Relaxed structures: MgLa2C2

In MgLa2C2, every Mg atom was replaced by Mn, Co or Zn. Each began in the structure of MgLa2C2, and the atoms and the lattice relaxed within its symmetry.

MgLa2C2 (I4/mmm), relaxed in PBEsol (VASP):
{"group": "I4/mmm", "cell": {"a": 3.884, "c": 13.636}, "sites": [["C", "4e", 0, 0, 0.1588], ["La", "4e", 0, 0, 0.3419], ["Mg", "2a", 0, 0, 0]]}

MgLa2C2 (I4/mmm), relaxed in OFR2 (VASP):
{"group": "I4/mmm", "cell": {"a": 3.908, "c": 13.682}, "sites": [["C", "4e", 0, 0, 0.1576], ["La", "4e", 0, 0, 0.3414], ["Mg", "2a", 0, 0, 0]]}

ZnLa2C2 (I4/mmm), relaxed in r2SCAN (VASP):
{"group": "I4/mmm", "cell": {"a": 3.962, "c": 12.633}, "sites": [["C", "4e", 0, 0, 0.1524], ["La", "4e", 0, 0, 0.3485], ["Zn", "2a", 0, 0, 0]]}

ZnLa2C2 (I4/mmm), relaxed in OFR2 (VASP):
{"group": "I4/mmm", "cell": {"a": 3.916, "c": 12.569}, "sites": [["C", "4e", 0, 0, 0.1533], ["La", "4e", 0, 0, 0.3495], ["Zn", "2a", 0, 0, 0]]}

ZnLa2C2 (I4/mmm), held on the lattice of MgLa2C2, relaxed in PBEsol (VASP):
{"group": "I4/mmm", "cell": {"a": 3.884, "c": 13.636}, "sites": [["C", "4e", 0, 0, 0.1471], ["La", "4e", 0, 0, 0.3441], ["Zn", "2a", 0, 0, 0]]}
